Relaxed structures from a DFT study of these cases:
- a Si vacancy with added H near the interface of HfO2/SiO2 on Si0.75Ge0.25(001) strained to Si
- a Si vacancy near the interface of HfO2/SiO2 on Si0.75Ge0.25(001) strained to Si

They can include metastable forms and reference structures, such as a clean host or a free molecule. Learned potentials proposed many of the starting structures, and made any amorphous part.

A periodic cell (Ge22H5Hf33O130Si99, charge -1), relaxed in r2SCAN:
289
Lattice="10.8885 0 0 0 10.8885 0 1.0626 -0.3853 38.1647" pbc="T T T"
O 2.889 2.765 0.069
O 8.36 8.127 0.119
Si 4.09 3.868 0.233
Si 9.516 9.273 0.213
Si 1.639 1.752 0.341
Si 2.042 7.067 0.305
Si 4.119 9.391 0.293
Si 7.246 6.983 0.416
Si 7.545 1.802 0.497
Si 9.187 3.572 0.495
Si 0.291 8.148 1.512
Ge 2.878 0.061 1.554
Si 8.559 0.054 1.648
Si 5.725 2.779 1.616
Si 3.111 5.512 1.649
Ge 5.636 8.187 1.647
Ge 8.35 5.392 1.742
Ge 0.115 2.762 1.778
Si 4.347 1.385 2.953
Ge 1.605 4.216 3.017
Si 9.858 6.793 2.972
Si 1.574 9.525 2.985
Ge 7.07 9.617 2.989
Si 6.974 4.084 3.148
Si 4.384 6.807 3.123
Si 9.82 1.292 3.187
Si 5.671 0.056 4.391
Ge 2.986 2.745 4.377
Si 2.967 8.206 4.391
Ge 8.455 8.161 4.363
Si 0.317 -0.04 4.484
Si 8.414 2.716 4.453
Si 0.252 5.517 4.454
Si 5.698 5.46 4.517
Si 1.649 1.373 5.823
Si 7.038 1.378 5.779
Si 4.307 4.115 5.814
Si 9.809 4.097 5.819
Si 7.094 6.808 5.819
Si 1.618 6.86 5.777
Si 9.8 9.522 5.785
Si 4.342 9.567 5.785
Si 5.712 8.176 7.143
Ge 8.436 0.013 7.154
Si 3.025 0.062 7.199
Si 0.317 2.75 7.209
Ge 5.663 2.724 7.168
Ge 2.954 5.496 7.199
Si 8.454 5.465 7.192
Ge 0.234 8.155 7.193
Si 9.829 1.385 8.547
Si 7.089 9.483 8.515
Si 4.355 1.39 8.633
Si 1.668 4.103 8.648
Ge 7.027 4.134 8.577
Si 9.785 6.783 8.611
Si 4.357 6.859 8.563
Ge 1.619 9.582 8.564
Si 5.747 -0.066 9.856
Ge 8.412 2.689 9.942
Si 8.439 8.186 9.947
Si 11.145 0.045 9.96
Si 11.129 5.429 9.988
Si 5.663 5.521 9.97
Ge 2.997 8.202 10
Si 3.149 2.86 10.066
Si 1.687 1.438 11.201
Si 7.095 1.19 11.271
Si 9.689 4.119 11.318
Si 1.585 6.811 11.346
Si 7.04 6.858 11.284
Si 4.413 9.608 11.325
Si 9.773 9.553 11.35
Si 4.565 4.232 11.601
H 6.086 2.007 11.988
Ge 11.07 2.654 12.544
Ge 3.191 0.285 12.634
Ge 8.186 5.368 12.727
Ge 5.684 8.18 12.749
Si 11.152 8.214 12.707
Si 8.357 -0.095 12.812
Si 2.975 5.556 12.758
Si 6.418 3.82 13.943
Ge 1.54 4.064 13.923
Si 1.718 9.705 13.857
Si 9.728 1.327 14.044
Si 9.688 6.845 13.984
Si 4.198 6.967 14.22
Si 4.577 1.577 14.264
Ge 6.98 9.498 14.382
Si 8.405 2.93 15.133
Si 10.728 5.146 15.142
Si 0.541 0.232 15.284
Si 2.682 2.51 15.261
Si 5.752 5.661 15.384
Si 3.253 8.84 15.385
Si 5.048 10.483 15.496
O 9.468 4.133 15.56
Si 8.188 7.739 15.572
O 1.57 1.408 15.776
O 7.085 6.547 15.762
H 0.495 5.661 16.358
O 7.953 2.235 16.561
O 3.032 3.355 16.614
O 11.144 10.267 16.673
O 2.427 8.662 16.84
O 5.099 5.381 16.872
H 5.393 10.707 16.934
O 8.785 7.994 17.103
Si 1.206 9.373 17.652
Si 7.78 2.697 18.093
Si 2.545 3.401 18.139
O 6.383 3.511 18.176
O 1.01 3.965 18.244
O 9.965 5.897 18.212
Si 5.25 4.658 18.289
Si 9.708 7.488 18.337
O 11.127 8.264 18.34
O 9.173 3.434 18.553
O 2.644 1.918 18.765
O 3.759 4.257 18.836
Si 10.433 4.455 18.787
O 1.869 10.27 18.838
O 7.482 1.439 19.053
O 5.89 5.607 19.453
Si 2.006 0.762 19.668
O 8.949 7.754 19.79
O 11.4 1.296 20.056
O 6.635 10.062 20.131
Si 7.501 0.543 20.378
O 10.647 4.649 20.373
O 9.084 0.235 20.641
Si 6.345 5.183 20.948
O 2.867 0.559 21.025
Si 10.351 1.023 21.224
O 7.786 4.521 21.232
Si 9.155 7.982 21.379
Hf 5.971 8.782 21.444
O 5.249 4.147 21.589
O 6.347 6.646 21.68
O 7.014 1.23 21.758
O 3.216 5.749 21.824
O 10.324 8.937 21.768
Hf 9.664 4.444 21.988
O 9.989 2.397 22.087
O 4.124 8.221 22.063
O 9.282 6.566 22.231
O 7.815 8.559 22.216
O 2.81 3.135 22.32
Si 3.854 4.354 22.341
O 1.522 7.689 22.311
O 11.027 0.27 22.497
Si 2.984 7.173 22.533
O 5.376 10.258 22.716
Hf 3.102 1.021 22.922
O 11.255 4.804 23.303
Hf 0.664 9.225 23.284
O 2.56 9.946 23.448
Hf 7.546 6.621 23.489
Hf 6.546 0.847 23.652
O 4.862 1.937 23.721
O 1.56 1.804 23.895
O 3.811 4.583 24.004
O 6.437 4.988 23.98
Hf 10.406 1.528 24.118
O 8.825 4.854 24.119
O 8.375 1.966 24.158
O 3.315 7.189 24.209
O 5.851 7.595 24.217
Hf 1.812 3.818 24.323
Hf 4.419 9.18 24.271
O 11.435 7.818 24.822
Hf 10.402 6.022 24.885
O 8.702 7.441 24.943
O 10.612 10.588 24.895
O 6.2 10.142 25.028
Hf 5.009 5.904 25.143
O 3.692 0.32 25.219
Hf 7.471 3.591 25.171
O 10.971 3.061 25.418
O 1.351 5.469 25.621
O 6.545 1.661 25.683
Hf 4.51 2.18 25.859
O 2.688 3.001 26.053
O 5.557 3.995 26.096
Hf 2.131 7.305 26.164
O 3.692 8.758 26.18
O 6.678 6.256 26.485
O 3.732 6.009 26.668
O 8.582 9.758 26.675
O 9.766 5.986 26.765
Hf 6.798 -0.251 26.891
Hf 8.276 7.573 26.935
Hf 10.502 10.404 26.947
O 1.437 0.762 27.01
O 1.262 9.108 27.027
O 7.972 3.742 27.062
Hf 3.003 10.459 27.058
O 9.906 1.437 27.19
Hf 0.923 2.703 27.311
O 4.669 0.886 27.506
O 6.468 8.815 27.705
Hf 6.491 4.904 28.053
O 1.922 6.891 28.228
O 9.954 7.937 28.174
O 7.245 1.125 28.332
O 10.371 3.902 28.354
Hf 8.858 2.482 28.53
O 2.224 3.783 28.476
O 4.887 3.668 28.632
Hf 3.362 5.464 28.653
O 8.006 6.16 28.709
Hf 9.94 5.845 28.904
O 5.207 6.386 29.003
O 2.759 9.705 29.024
O 10.605 10.323 29.034
Hf 0.817 8.5 29.135
Hf 5.582 1.868 29.358
O 0.914 1.858 29.508
Hf 5.754 8.325 29.542
O 7.288 3.457 29.56
O 5.396 10.479 29.818
O 3.714 1.495 30.052
O 11.051 6.927 30.268
O 9.264 1.864 30.424
Hf 2.349 2.962 30.357
O 2.888 5.104 30.539
O 7.372 8.202 30.52
Hf 10.89 0.48 30.742
Hf 3.59 10.35 30.678
O 9.533 4.649 30.895
O 4.394 8.461 31.043
O 0.914 9.349 31.043
O 5.845 2.489 31.393
Hf 7.921 3.231 31.551
O 1.939 0.842 31.762
O 1.05 3.672 31.814
Si 10.571 4.488 32.115
Si 7.705 8.397 32.09
O 3.502 3.372 32.225
O 7.071 4.918 32.228
Hf 11.16 7.857 32.303
O 9.876 0.084 32.434
O 2.389 7.198 32.417
O 9.167 7.836 32.352
O 7.457 9.944 32.466
Hf 2.508 5.17 32.623
Si 4.83 2.588 32.673
O 7.801 1.695 32.784
O 11.229 5.8 32.776
O 6.497 7.581 32.907
O 3.205 9.825 32.856
O 4.257 1.103 33.035
Si 8.403 0.236 33.081
O 4.725 5.932 33.098
Hf 4.05 7.939 33.118
Si 2.743 0.464 33.15
O 9.754 3.572 33.215
Si 6.375 5.928 33.248
O 5.446 3.304 34.002
O 11.196 8.711 34.089
O 1.928 0.771 34.471
O 2.442 5.182 34.581
O 8.262 0.051 34.702
O 7.191 5.832 34.657
Si 9.983 3.422 34.88
O 3.415 7.597 34.97
O 11.514 2.874 35.207
O 8.792 2.491 35.41
O 9.642 4.904 35.413
O 9.264 7.46 35.39
O 3.495 2.537 35.473
Si 5.124 2.789 35.538
Si 10.763 8.129 35.527
Si 1.965 1.954 35.595
Si 8.495 6.052 35.621
Si 2.444 6.433 35.608
Si 7.812 1.224 35.722
O 6.2 1.552 35.667
O 11.822 6.958 35.872
O 5.468 3.788 36.779
O 10.837 9.203 36.77
O 1.883 1.267 37.055
O 2.863 5.868 37.072
O 7.889 5.978 37.122
O 8.149 0.759 37.219
H 5.835 9.575 37.248
H 10.741 3.618 37.337
O 4.071 7.906 37.968

A periodic cell (Ge22H5Hf33O130Si99, charge -1), relaxed in r2SCAN:
289
Lattice="10.8885 0 0 0 10.8885 0 1.0626 -0.3853 38.1647" pbc="T T T"
O 2.777 2.773 0.075
O 8.245 8.142 0.121
Si 3.988 3.863 0.242
Si 9.417 9.269 0.217
Si 1.535 1.751 0.339
Si 1.933 7.056 0.314
Si 3.997 9.392 0.304
Si 7.145 6.983 0.411
Si 7.434 1.798 0.512
Si 9.069 3.57 0.51
Si 0.172 8.131 1.521
Ge 2.755 0.06 1.564
Si 5.6 2.77 1.628
Ge 5.519 8.176 1.641
Si 8.445 0.044 1.656
Si 2.999 5.502 1.658
Ge 10.888 2.749 1.776
Ge 8.228 5.392 1.754
Si 4.205 1.386 2.967
Ge 1.479 4.21 3.019
Si 9.727 6.794 2.989
Si 1.44 9.525 2.989
Ge 6.942 9.61 2.991
Si 4.262 6.806 3.127
Si 9.692 1.294 3.193
Si 6.834 4.091 3.152
Si 5.535 0.053 4.385
Ge 2.829 2.731 4.4
Si 8.262 2.711 4.444
Si 2.834 8.203 4.383
Ge 8.317 8.156 4.384
Si 5.564 5.466 4.538
Si 11.004 5.504 4.455
Si 0.174 10.84 4.497
Si 6.898 1.365 5.781
Si 4.174 4.094 5.811
Si 9.634 4.098 5.802
Si 1.483 6.856 5.765
Si 9.654 9.523 5.809
Si 4.197 9.573 5.771
Si 1.466 1.371 5.861
Si 6.949 6.823 5.858
Ge 8.267 0.001 7.186
Si 2.881 0.051 7.193
Ge 5.537 2.715 7.176
Si 10.929 2.72 7.223
Ge 2.805 5.47 7.168
Si 8.317 5.46 7.214
Ge 10.986 8.144 7.191
Si 5.567 8.231 7.163
Si 1.414 4.099 8.546
Si 4.208 6.866 8.5
Si 4.228 1.36 8.62
Ge 6.914 4.101 8.605
Si 9.64 6.799 8.625
Si 6.925 9.529 8.607
Ge 1.464 9.587 8.559
Si 9.537 1.387 8.661
Si 10.944 0.024 9.946
Si 2.84 2.8 9.865
Si 5.554 5.567 9.877
Ge 2.838 8.153 9.949
Si 5.609 0.006 10.002
Si 10.968 5.41 9.979
Si 8.29 8.178 9.989
Ge 8.068 2.642 10.198
Si 1.518 1.377 11.146
Si 4.155 4.258 11.193
Si 9.579 4.077 11.344
Si 1.441 6.798 11.329
Si 6.943 6.784 11.327
Si 4.282 9.494 11.271
Si 9.614 9.569 11.388
Si 6.611 1.236 11.792
H 5.098 3.425 11.987
Ge 2.982 0.12 12.51
Ge 11.038 2.662 12.548
Si 2.932 5.596 12.696
Ge 5.666 8.191 12.749
Si 11.012 8.172 12.703
Ge 8.188 5.354 12.797
Si 8.312 -0.01 12.912
Si 4.707 1.372 13.729
Si 1.664 9.542 13.826
Ge 1.607 4.049 13.858
Si 9.817 1.352 14.13
Si 9.704 6.766 14.066
Si 6.855 3.871 14.215
Si 4.292 6.866 14.201
Ge 7.073 9.46 14.394
Si 2.924 2.497 15.036
Si 0.701 0.199 15.242
Si 10.972 5.187 15.231
Si 3.314 8.766 15.3
Si 5.075 10.461 15.271
Si 8.732 3.025 15.36
O 1.93 1.267 15.479
Si 5.924 5.662 15.456
Si 8.273 7.763 15.647
O 9.911 4.09 15.884
O 7.06 6.734 15.971
H 0.867 5.871 16.287
O 3.213 3.222 16.482
H 5.237 0.094 16.663
O 8.268 2.181 16.704
O 0.479 10.389 16.73
O 2.565 8.681 16.803
O 5.136 5.377 16.876
O 8.952 8.041 17.132
Si 1.376 9.392 17.66
Si 2.687 3.306 18.01
O 6.575 3.571 18.096
Si 7.947 2.717 18.18
O 1.165 3.925 18.163
O 10.161 5.901 18.179
Si 5.363 4.626 18.265
Si 9.878 7.488 18.34
O 11.284 8.281 18.323
O 2.73 1.824 18.64
O 9.317 3.457 18.696
O 3.889 4.123 18.762
Si 10.618 4.456 18.774
O 2.045 10.2 18.903
O 7.523 1.511 19.154
O 5.94 5.57 19.463
Si 2.142 0.737 19.657
O 9.109 7.722 19.791
O 0.644 1.275 20.039
O 6.738 10.065 20.147
Si 7.606 0.539 20.418
O 10.853 4.687 20.361
O 9.202 0.241 20.607
O 3.013 0.611 21.015
Si 6.422 5.173 20.953
Si 10.467 1.027 21.199
O 7.882 4.541 21.228
Si 9.258 7.975 21.381
Hf 6.052 8.785 21.452
O 5.335 4.136 21.611
O 6.416 6.642 21.672
O 7.149 1.192 21.819
O 3.305 5.752 21.824
O 10.399 8.958 21.784
Hf 9.79 4.46 21.934
O 10.085 2.405 22.053
O 4.198 8.227 22.055
O 9.389 6.564 22.239
O 7.903 8.537 22.198
O 2.883 3.145 22.33
O 1.597 7.693 22.309
Si 3.934 4.357 22.351
O 11.137 0.285 22.483
Si 3.06 7.178 22.528
O 5.464 10.252 22.731
Hf 3.181 1.037 22.928
O 11.328 4.802 23.299
Hf 0.747 9.234 23.287
O 2.643 9.955 23.438
Hf 7.623 6.607 23.471
Hf 6.622 0.837 23.691
O 4.939 1.938 23.732
O 1.636 1.815 23.904
O 3.881 4.589 24.012
O 6.506 4.991 23.987
Hf 10.478 1.541 24.095
O 8.897 4.851 24.107
O 8.451 1.971 24.172
O 3.385 7.196 24.206
O 5.924 7.596 24.202
Hf 1.885 3.826 24.331
Hf 4.488 9.179 24.273
O 11.498 7.824 24.817
Hf 10.46 6.025 24.878
O 8.756 7.438 24.937
O 10.669 10.603 24.882
Hf 5.077 5.916 25.145
O 6.252 10.137 25.055
O 3.749 0.332 25.227
Hf 7.546 3.597 25.17
O 11.029 3.064 25.414
O 1.408 5.475 25.621
O 6.613 1.663 25.703
Hf 4.572 2.19 25.871
O 2.75 3.008 26.063
O 5.624 4.003 26.098
Hf 2.188 7.31 26.167
O 3.744 8.766 26.182
O 6.723 6.271 26.491
O 3.788 6.014 26.667
O 8.635 9.758 26.676
O 9.817 5.988 26.758
Hf 6.855 -0.249 26.914
Hf 8.327 7.573 26.931
Hf 10.553 10.417 26.938
O 1.483 0.768 27.007
O 1.308 9.114 27.025
O 8.024 3.751 27.069
Hf 3.052 10.468 27.057
O 9.948 1.445 27.196
Hf 0.961 2.707 27.308
O 4.716 0.893 27.515
O 6.515 8.82 27.72
Hf 6.53 4.906 28.048
O 1.968 6.896 28.227
O 9.998 7.933 28.175
O 7.287 1.126 28.355
O 10.413 3.906 28.359
Hf 8.899 2.489 28.539
O 2.256 3.781 28.477
O 4.92 3.671 28.619
Hf 3.401 5.458 28.651
O 8.048 6.161 28.703
Hf 9.978 5.847 28.903
O 5.242 6.385 29.008
O 2.792 9.713 29.028
O 10.638 10.324 29.025
Hf 0.853 8.503 29.135
Hf 5.61 1.874 29.361
O 0.93 1.857 29.504
Hf 5.769 8.326 29.543
O 7.311 3.457 29.561
O 5.423 10.488 29.828
O 3.736 1.506 30.05
O 11.084 6.928 30.271
O 9.289 1.873 30.434
Hf 2.359 2.962 30.358
O 2.908 5.107 30.536
O 7.383 8.193 30.522
Hf 10.904 0.479 30.74
Hf 3.619 10.362 30.682
O 9.539 4.66 30.889
O 0.919 9.353 31.046
O 4.411 8.469 31.051
O 5.849 2.503 31.399
Hf 7.931 3.236 31.553
O 1.948 0.849 31.753
O 1.051 3.682 31.809
Si 10.572 4.497 32.112
Si 7.707 8.389 32.092
O 3.495 3.372 32.226
O 7.064 4.92 32.221
Hf 11.159 7.864 32.304
O 9.879 0.08 32.432
O 2.386 7.208 32.416
O 9.167 7.824 32.352
O 7.463 9.937 32.466
Hf 2.508 5.178 32.615
Si 4.827 2.596 32.672
O 7.803 1.691 32.774
O 11.229 5.807 32.779
O 6.494 7.579 32.907
O 3.205 9.831 32.86
O 4.256 1.109 33.035
Si 8.405 0.234 33.078
Si 2.741 0.47 33.146
O 4.711 5.935 33.085
Hf 4.044 7.944 33.123
O 9.739 3.583 33.206
Si 6.361 5.926 33.237
O 5.42 3.318 34.009
O 11.167 8.719 34.092
O 1.902 0.774 34.454
O 2.429 5.182 34.575
O 8.245 0.056 34.7
O 7.16 5.821 34.653
Si 9.951 3.426 34.874
O 3.401 7.589 34.974
O 11.479 2.878 35.202
O 8.755 2.497 35.4
O 9.61 4.905 35.412
O 9.228 7.456 35.389
O 3.457 2.528 35.471
Si 5.083 2.788 35.537
Si 10.725 8.128 35.524
Si 1.924 1.951 35.584
Si 8.458 6.048 35.618
Si 2.416 6.431 35.603
Si 7.776 1.229 35.712
O 6.163 1.553 35.652
O 11.794 6.963 35.859
O 5.404 3.773 36.794
O 10.775 9.19 36.78
O 1.812 1.259 37.039
O 2.801 5.854 37.074
O 7.832 5.969 37.11
O 8.086 0.768 37.215
H 10.614 3.603 37.344
H 5.707 9.581 37.258
O 3.941 7.914 37.986

A periodic cell (Ge22H5Hf33O130Si99, charge -1), relaxed in r2SCAN:
289
Lattice="10.8885 0 0 0 10.8885 0 1.0626 -0.3853 38.1647" pbc="T T T"
O 2.797 2.768 0.062
O 8.263 8.14 0.11
Si 4.005 3.862 0.233
Si 9.432 9.271 0.21
Si 1.552 1.75 0.334
Si 1.951 7.058 0.307
Si 4.016 9.391 0.293
Si 7.162 6.984 0.407
Si 7.454 1.804 0.502
Si 9.092 3.573 0.499
Si 0.192 8.136 1.511
Si 8.461 0.049 1.643
Ge 2.775 0.059 1.555
Si 5.623 2.775 1.619
Si 3.021 5.503 1.647
Ge 5.538 8.179 1.634
Ge 8.252 5.394 1.745
Ge 10.909 2.753 1.768
Si 4.234 1.384 2.953
Ge 1.506 4.211 3.008
Si 9.751 6.795 2.978
Si 1.462 9.525 2.982
Ge 6.963 9.615 2.981
Si 6.858 4.098 3.146
Si 4.284 6.805 3.118
Si 9.71 1.296 3.18
Si 5.556 0.051 4.38
Ge 2.863 2.732 4.382
Si 8.286 2.716 4.436
Si 0.145 5.507 4.443
Si 2.856 8.199 4.374
Ge 8.341 8.162 4.368
Si 0.191 -0.046 4.483
Si 5.592 5.476 4.534
Si 1.499 1.369 5.83
Si 6.919 1.37 5.77
Si 4.202 4.097 5.8
Si 9.672 4.1 5.788
Si 1.509 6.854 5.763
Si 9.675 9.524 5.798
Si 4.22 9.56 5.765
Si 6.979 6.841 5.851
Si 2.891 0.037 7.166
Ge 8.293 0.01 7.173
Ge 5.562 2.719 7.169
Si 10.99 2.725 7.197
Ge 2.838 5.471 7.167
Si 8.356 5.475 7.186
Ge 11.009 8.146 7.185
Si 5.592 8.23 7.179
Si 4.249 6.836 8.52
Si 4.216 1.355 8.58
Si 9.603 1.393 8.612
Si 1.468 4.091 8.551
Ge 6.963 4.122 8.563
Si 9.664 6.806 8.622
Ge 1.49 9.577 8.561
Si 6.937 9.566 8.612
Si 10.966 0.025 9.94
Si 2.915 2.808 9.889
Si 5.557 5.483 9.907
Ge 2.876 8.139 9.949
Si 5.594 0.056 9.994
Si 11.016 5.414 9.964
Si 8.299 8.197 9.973
Ge 8.119 2.635 10.105
Si 1.54 1.388 11.134
Si 4.466 3.952 11.278
Si 9.617 4.06 11.29
Si 1.529 6.737 11.335
Si 6.928 6.807 11.29
Si 4.293 9.509 11.271
Si 9.598 9.596 11.384
Si 6.495 1.481 11.684
Ge 2.942 0.082 12.516
Ge 11.048 2.66 12.546
Si 3.079 5.414 12.626
Ge 8.291 5.45 12.7
Si 11.039 8.157 12.685
Si 8.189 0.096 12.841
Ge 5.659 8.191 12.752
H 6.165 3.163 13.777
Si 4.556 1.254 13.851
Ge 1.635 4.033 13.854
Si 1.634 9.528 13.854
Si 9.786 1.318 14.082
Si 9.732 6.793 14.091
Si 4.24 6.84 14.156
Si 7.102 4.175 14.351
Ge 7.03 9.526 14.371
Si 2.832 2.434 15.1
Si 11.022 5.2 15.228
Si 0.621 0.158 15.268
Si 3.25 8.689 15.326
Si 8.841 2.985 15.397
Si 4.989 10.366 15.363
Si 5.867 5.811 15.502
O 1.759 1.291 15.601
Si 8.27 7.848 15.637
O 9.992 4.068 15.897
O 7.017 6.866 15.989
H 0.902 5.879 16.298
O 3.171 3.212 16.511
O 8.296 2.17 16.718
O 11.274 10.305 16.732
H 5.185 -0.073 16.777
O 2.478 8.596 16.818
O 5.107 5.449 16.908
O 8.956 8.079 17.128
Si 1.322 9.357 17.675
Si 2.661 3.315 18.04
O 6.556 3.586 18.016
Si 7.922 2.731 18.18
O 1.142 3.94 18.194
O 10.117 5.907 18.163
Si 5.349 4.637 18.265
Si 9.838 7.493 18.354
O 11.248 8.274 18.405
O 2.716 1.846 18.692
O 9.284 3.475 18.705
O 3.879 4.137 18.766
Si 10.588 4.475 18.782
O 2.028 10.213 18.865
O 7.466 1.546 19.165
O 5.953 5.549 19.468
Si 2.113 0.727 19.663
O 9.042 7.708 19.793
O 0.611 1.253 20.038
O 6.7 10.079 20.146
Si 7.564 0.555 20.418
O 10.816 4.719 20.366
O 9.159 0.256 20.594
O 2.972 0.579 21.027
Si 6.408 5.168 20.969
Si 10.431 1.024 21.199
O 7.862 4.531 21.248
Si 9.226 7.973 21.38
Hf 6.028 8.79 21.453
O 5.314 4.133 21.615
O 6.398 6.643 21.674
O 7.113 1.202 21.822
O 3.284 5.747 21.822
O 10.382 8.949 21.757
Hf 9.769 4.462 21.947
O 10.066 2.408 22.049
O 4.177 8.223 22.052
O 9.361 6.568 22.245
O 7.878 8.547 22.203
O 2.867 3.135 22.33
O 1.576 7.687 22.305
Si 3.912 4.352 22.353
O 11.083 0.274 22.486
Si 3.039 7.174 22.526
O 5.432 10.255 22.733
Hf 3.164 1.026 22.935
O 11.312 4.802 23.301
Hf 0.718 9.225 23.279
O 2.612 9.947 23.443
Hf 7.603 6.611 23.479
Hf 6.6 0.835 23.696
O 4.92 1.939 23.738
O 1.612 1.804 23.896
O 3.858 4.586 24.012
O 6.487 4.991 23.984
Hf 10.455 1.532 24.099
O 8.879 4.85 24.11
O 8.43 1.969 24.169
O 3.364 7.193 24.204
O 5.902 7.595 24.205
Hf 1.864 3.817 24.331
Hf 4.464 9.175 24.275
O 11.478 7.819 24.813
Hf 10.442 6.022 24.883
O 8.74 7.438 24.941
O 10.649 10.595 24.884
Hf 5.057 5.911 25.144
O 6.233 10.132 25.055
O 3.731 0.326 25.221
Hf 7.527 3.595 25.168
O 11.013 3.059 25.413
O 1.391 5.469 25.623
O 6.597 1.658 25.705
Hf 4.556 2.186 25.874
O 2.732 2.999 26.059
O 5.605 3.998 26.093
Hf 2.169 7.305 26.165
O 3.727 8.76 26.182
O 6.708 6.263 26.487
O 3.771 6.01 26.665
O 8.615 9.756 26.678
O 9.801 5.985 26.761
Hf 6.833 -0.255 26.916
Hf 8.309 7.571 26.935
Hf 10.534 10.411 26.939
O 1.466 0.763 27.004
O 1.29 9.108 27.023
O 8.008 3.746 27.065
Hf 3.033 10.462 27.056
O 9.932 1.441 27.193
Hf 0.946 2.701 27.31
O 4.702 0.881 27.511
O 6.499 8.81 27.717
Hf 6.517 4.901 28.048
O 1.954 6.892 28.225
O 9.981 7.931 28.175
O 7.273 1.121 28.353
O 10.398 3.902 28.356
Hf 8.885 2.484 28.536
O 2.244 3.777 28.474
O 4.908 3.661 28.613
Hf 3.386 5.456 28.649
O 8.032 6.158 28.703
Hf 9.963 5.842 28.905
O 5.229 6.377 29.006
O 2.777 9.71 29.024
O 10.625 10.321 29.025
Hf 0.839 8.499 29.134
Hf 5.599 1.868 29.361
O 0.921 1.854 29.5
Hf 5.759 8.318 29.543
O 7.3 3.454 29.559
O 5.412 10.48 29.823
O 3.726 1.499 30.047
O 11.073 6.923 30.267
O 9.28 1.87 30.43
Hf 2.351 2.958 30.355
O 2.9 5.101 30.534
O 7.374 8.19 30.52
Hf 10.896 0.475 30.739
Hf 3.607 10.355 30.678
O 9.532 4.657 30.885
O 4.398 8.462 31.045
O 0.911 9.348 31.043
O 5.841 2.498 31.394
Hf 7.923 3.233 31.552
O 1.94 0.845 31.75
O 1.043 3.676 31.805
Si 10.565 4.492 32.108
Si 7.701 8.386 32.09
O 3.489 3.367 32.223
O 7.058 4.917 32.217
O 9.161 7.821 32.348
Hf 11.154 7.859 32.302
O 9.871 0.078 32.428
O 2.38 7.202 32.413
O 7.455 9.934 32.463
Hf 2.502 5.172 32.615
Si 4.82 2.591 32.669
O 7.794 1.687 32.77
O 11.223 5.801 32.775
O 6.487 7.575 32.903
O 3.199 9.826 32.854
O 4.25 1.103 33.029
Si 8.398 0.23 33.075
Si 2.735 0.465 33.143
O 4.707 5.931 33.084
Hf 4.038 7.939 33.12
O 9.732 3.577 33.2
Si 6.356 5.922 33.236
O 5.419 3.313 34.002
O 11.167 8.717 34.086
O 1.9 0.77 34.452
O 2.424 5.179 34.572
O 7.16 5.82 34.649
O 8.242 0.052 34.697
Si 9.95 3.422 34.869
O 3.396 7.587 34.969
O 11.479 2.873 35.193
O 8.753 2.495 35.393
O 9.611 4.903 35.403
O 9.229 7.455 35.381
O 3.458 2.529 35.462
Si 5.084 2.786 35.532
Si 10.726 8.127 35.52
O 6.162 1.549 35.646
Si 1.925 1.949 35.581
Si 8.46 6.047 35.614
Si 2.413 6.428 35.601
Si 7.775 1.226 35.709
O 11.791 6.959 35.855
O 5.412 3.775 36.783
O 10.783 9.193 36.77
O 1.821 1.259 37.036
O 2.805 5.854 37.069
O 7.84 5.969 37.107
O 8.09 0.769 37.211
H 5.726 9.58 37.246
H 10.637 3.611 37.334
O 3.962 7.91 37.971
